Relaxed surfaces of Ta3Ge (P42/n)

Miller indices refer to the conventional cell with roughly a = 10.3 Å, c = 5.3 Å. A slab's termination, or an adsorbate's site, needn't be the most stable one. Unless it was free, the lattice is the bulk crystal's, which may come from another functional.

A (221) slab (32 Ge and 96 Ta atoms), relaxed in r2SCAN:
128
Lattice="14.502 0 0 7.251 12.758 0 0 0 28.0661" pbc="T T F"
Ge 5.935 7.644 7.734
Ge 13.393 7.888 7.91
Ta 8.468 8.261 7.862
Ta 10.866 6.785 8.119
Ta 11.201 9.341 8.267
Ta 16.839 5.707 8.847
Ta 8.051 5.84 8.773
Ge 16.22 10.127 8.792
Ge 8.958 10.59 8.997
Ta 4.914 5.581 9.125
Ta 13.832 5.603 9.094
Ta 6.332 10.004 9.083
Ta 13.268 0.87 9.151
Ta 18.34 8.524 9.179
Ta 13.604 10.193 9.321
Ta 18.344 11.427 9.524
Ge 5.604 3.027 9.72
Ge 12.676 3.371 9.708
Ta 10.672 1.72 9.918
Ta 15.305 3.102 10
Ta 15.308 7.853 9.991
Ta 10.715 5.112 10.114
Ta 8.227 3.393 10.284
Ta 15.826 12.351 10.267
Ta 6.51 7.644 10.449
Ta 9.523 8.109 10.437
Ta 8.393 12.691 10.423
Ta 12.291 7.842 10.477
Ta 10.956 10.869 10.787
Ge 13.246 12.287 10.873
Ta 3.791 1.034 10.963
Ge 20.498 11.878 10.976
Ta 3.421 3.878 11.056
Ge 15.731 5.477 11.117
Ge 8.473 5.853 11.314
Ta 17.989 6.934 11.353
Ta 6.019 5.004 11.633
Ta 16.79 9.874 11.586
Ta 8.007 10.153 11.721
Ta 13.479 1.734 11.815
Ta 13.22 5.19 11.784
Ta 19.474 9.698 11.875
Ge 8.871 1.571 12.025
Ta 13.771 9.883 12.015
Ge 1.661 1.904 12.14
Ta 6.234 1.933 12.07
Ta 18.204 12.691 12.157
Ta 11.004 3.034 12.354
Ta 10.679 6.189 12.766
Ge 5.564 7.325 12.933
Ta 15.454 7.388 12.941
Ta 10.799 9.319 13.03
Ge 12.822 7.613 13.077
Ta 15.218 12.108 13.118
Ta 8.45 3.961 13.199
Ta 8.184 7.663 13.203
Ta 9.572 12.306 13.271
Ta 15.682 4.18 13.383
Ta 12.251 12.173 13.427
Ta 21.063 11.951 13.459
Ta 3.717 2.37 13.705
Ge 13.207 3.453 13.806
Ta 3.789 5.335 13.882
Ge 5.959 3.787 14.024
Ge 15.794 9.76 14.042
Ta 17.964 8.212 14.184
Ge 8.546 10.094 14.26
Ta 18.036 11.178 14.362
Ta 9.502 1.374 14.639
Ta 15.192 1.597 14.607
Ta 6.071 9.367 14.683
Ta 12.181 1.241 14.795
Ta 6.535 1.439 14.948
Ta 13.569 5.884 14.863
Ta 13.303 9.586 14.867
Ta 10.954 4.228 15.037
Ge 8.931 5.934 14.989
Ta 6.299 6.16 15.125
Ge 16.189 6.223 15.133
Ta 11.074 7.359 15.3
Ta 10.749 10.513 15.712
Ta 3.549 0.856 15.909
Ge 20.092 11.644 15.926
Ta 15.519 11.614 15.996
Ge 12.882 11.976 16.041
Ta 7.982 3.664 16.051
Ta 2.279 3.85 16.191
Ta 13.746 3.394 16.345
Ta 8.533 8.357 16.282
Ta 8.274 11.814 16.251
Ta 15.734 8.543 16.433
Ta 4.963 3.673 16.48
Ta 3.764 6.614 16.713
Ge 13.28 7.694 16.752
Ge 6.022 8.071 16.949
Ta 18.332 9.67 17.01
Ge 1.255 1.669 17.09
Ta 17.962 12.513 17.103
Ge 8.507 1.26 17.193
Ta 10.797 2.679 17.279
Ta 13.36 0.856 17.643
Ta 12.23 5.439 17.629
Ta 9.462 5.706 17.59
Ta 15.243 5.903 17.617
Ta 5.927 1.196 17.799
Ta 13.526 10.154 17.782
Ta 11.038 8.435 17.952
Ta 6.446 5.694 18.075
Ta 6.448 10.446 18.066
Ta 11.081 11.828 18.149
Ge 16.149 10.521 18.346
Ge 9.077 10.176 18.359
Ta 3.409 2.12 18.542
Ta 8.149 3.354 18.745
Ta 3.413 5.023 18.887
Ta 16.839 7.967 18.941
Ta 8.485 12.678 18.915
Ta 15.421 3.543 18.983
Ta 7.921 7.944 18.972
Ge 12.795 2.957 19.069
Ta 4.914 7.84 19.219
Ge 5.533 3.42 19.274
Ta 13.702 7.707 19.293
Ta 10.552 4.206 19.799
Ta 10.887 6.763 19.948
Ta 13.285 5.286 20.204
Ge 8.36 5.659 20.156
Ge 15.818 5.903 20.332

A (101) slab (24 Ge and 72 Ta atoms), relaxed in r2SCAN:
96
Lattice="10.2545 0 0 0 11.5196 0 0 0 28.4287" pbc="T T F"
Ge 2.183 0.816 7.354
Ta 6.89 9.142 7.829
Ta 7.505 6.193 7.941
Ge 9.847 5.024 8.059
Ta 1.703 3.329 8.159
Ta 9.563 7.91 8.232
Ta 4.526 1.969 8.291
Ta 4.101 10.663 8.32
Ge 5.577 4.421 8.409
Ta 9.787 1.142 8.599
Ta 1.036 10.265 8.568
Ta 4.971 7.078 8.709
Ta 6.79 0.481 9.01
Ta 7.964 3.25 8.992
Ge 2.857 8.58 9.299
Ta 1.578 6.231 9.375
Ge 7.515 7.79 9.903
Ta 8.553 10.212 9.941
Ta 2.428 1.51 10.014
Ta 3.476 4.5 10.158
Ta 5.488 9.317 10.368
Ge 4.68 0.313 10.549
Ta 0.348 3.571 10.465
Ta 9.248 6.031 10.644
Ta 5.763 2.643 10.799
Ta 6.156 5.743 10.801
Ge 0.468 11.447 10.775
Ta 0.634 8.438 10.934
Ta 8.679 1.474 11.399
Ta 2.735 10.307 11.45
Ge 7.952 3.976 11.544
Ta 3.552 7.382 11.604
Ge 2.278 3.221 12.183
Ta 6.702 11.385 12.191
Ta 1.584 5.748 12.425
Ta 7.512 8.42 12.384
Ta 9.631 10.267 12.832
Ta 4.088 1.439 12.901
Ta 4.486 4.553 12.913
Ge 9.782 7.34 13.017
Ta 1.033 1.12 13.07
Ta 9.867 3.601 13.278
Ge 5.595 6.862 13.264
Ta 4.758 9.406 13.386
Ta 6.791 2.735 13.617
Ta 7.867 5.656 13.676
Ta 1.676 8.593 13.874
Ge 2.824 10.984 14.06
Ge 7.43 10.101 14.369
Ta 8.579 0.972 14.554
Ta 2.387 3.91 14.753
Ta 3.464 6.831 14.812
Ta 5.496 0.159 15.043
Ge 4.66 2.703 15.165
Ta 0.388 5.964 15.15
Ge 0.472 2.225 15.412
Ta 9.222 8.445 15.359
Ta 5.769 5.012 15.515
Ta 6.166 8.127 15.528
Ta 0.623 10.818 15.596
Ta 2.743 1.145 16.044
Ta 8.67 3.817 16.004
Ge 7.977 6.345 16.246
Ta 3.553 9.7 16.238
Ta 6.702 2.184 16.825
Ge 2.303 5.59 16.885
Ta 1.575 8.091 17.03
Ta 7.52 10.778 16.979
Ta 9.62 1.127 17.495
Ta 4.098 3.823 17.628
Ta 4.492 6.923 17.63
Ge 9.787 9.638 17.653
Ta 1.006 3.535 17.784
Ge 5.575 9.253 17.88
Ta 9.906 5.994 17.963
Ta 4.766 0.248 18.061
Ta 6.778 5.065 18.27
Ta 7.826 8.055 18.415
Ge 2.739 1.776 18.525
Ta 1.702 10.873 18.487
Ge 7.397 0.986 19.129
Ta 8.676 3.334 19.054
Ta 2.29 6.315 19.437
Ta 3.464 9.085 19.419
Ta 5.283 2.487 19.719
Ta 0.467 8.424 19.83
Ta 9.218 10.82 19.86
Ge 4.677 5.144 20.019
Ta 5.729 7.596 20.138
Ta 6.154 10.422 20.109
Ta 0.692 1.655 20.196
Ta 8.551 6.236 20.27
Ge 0.407 4.542 20.37
Ta 2.75 3.373 20.488
Ta 3.364 0.423 20.6
Ge 8.072 8.749 21.074

A (001) slab (16 Ge and 48 Ta atoms), relaxed in r2SCAN:
64
Lattice="10.2545 0 0 0 10.2545 0 0 0 25.7501" pbc="T T F"
Ge 2.422 0.434 7.446
Ge 2.706 4.693 7.446
Ta 4.034 2.424 7.999
Ta 1.094 2.704 7.999
Ta 9.658 0.472 9.046
Ta 5.724 4.655 9.046
Ta 0.518 5.446 8.986
Ta 4.609 9.935 8.986
Ta 3.355 6.638 9.084
Ta 1.773 8.743 9.084
Ta 6.817 1.592 9.268
Ta 8.564 3.535 9.268
Ge 5.75 7.493 9.661
Ge 9.632 7.889 9.661
Ta 2.608 1.067 10.129
Ta 2.519 4.06 10.129
Ta 7.831 6.067 10.396
Ta 7.551 9.314 10.396
Ge 0.419 2.35 10.505
Ge 4.708 2.777 10.505
Ta 1.469 6.839 11.396
Ta 3.658 8.543 11.396
Ta 4.585 5.573 11.464
Ta 0.542 9.808 11.464
Ta 5.536 0.609 11.679
Ta 9.845 4.518 11.679
Ta 8.565 1.555 11.778
Ta 6.817 3.572 11.778
Ta 6.155 7.577 12.611
Ta 9.227 7.805 12.611
Ge 2.786 0.466 12.694
Ge 2.341 4.661 12.694
Ta 1.028 2.449 13.139
Ta 4.099 2.678 13.139
Ge 7.913 5.593 13.056
Ge 7.468 9.789 13.056
Ta 3.437 6.682 13.973
Ta 1.69 8.7 13.973
Ta 0.409 5.736 14.071
Ta 4.718 9.645 14.071
Ta 9.712 0.446 14.286
Ta 5.669 4.681 14.286
Ta 6.597 1.712 14.354
Ta 8.785 3.416 14.354
Ge 5.546 7.477 15.245
Ge 9.836 7.904 15.245
Ta 2.704 0.94 15.354
Ta 2.423 4.187 15.354
Ta 7.736 6.195 15.621
Ta 7.646 9.187 15.621
Ge 0.622 2.365 16.089
Ge 4.505 2.762 16.089
Ta 1.69 6.719 16.482
Ta 3.437 8.662 16.482
Ta 8.482 1.511 16.666
Ta 6.9 3.616 16.666
Ta 4.531 5.6 16.705
Ta 0.597 9.782 16.705
Ta 5.646 0.319 16.764
Ta 9.736 4.808 16.764
Ta 9.161 7.551 17.751
Ta 6.221 7.831 17.751
Ge 7.549 5.561 18.304
Ge 7.833 9.821 18.304
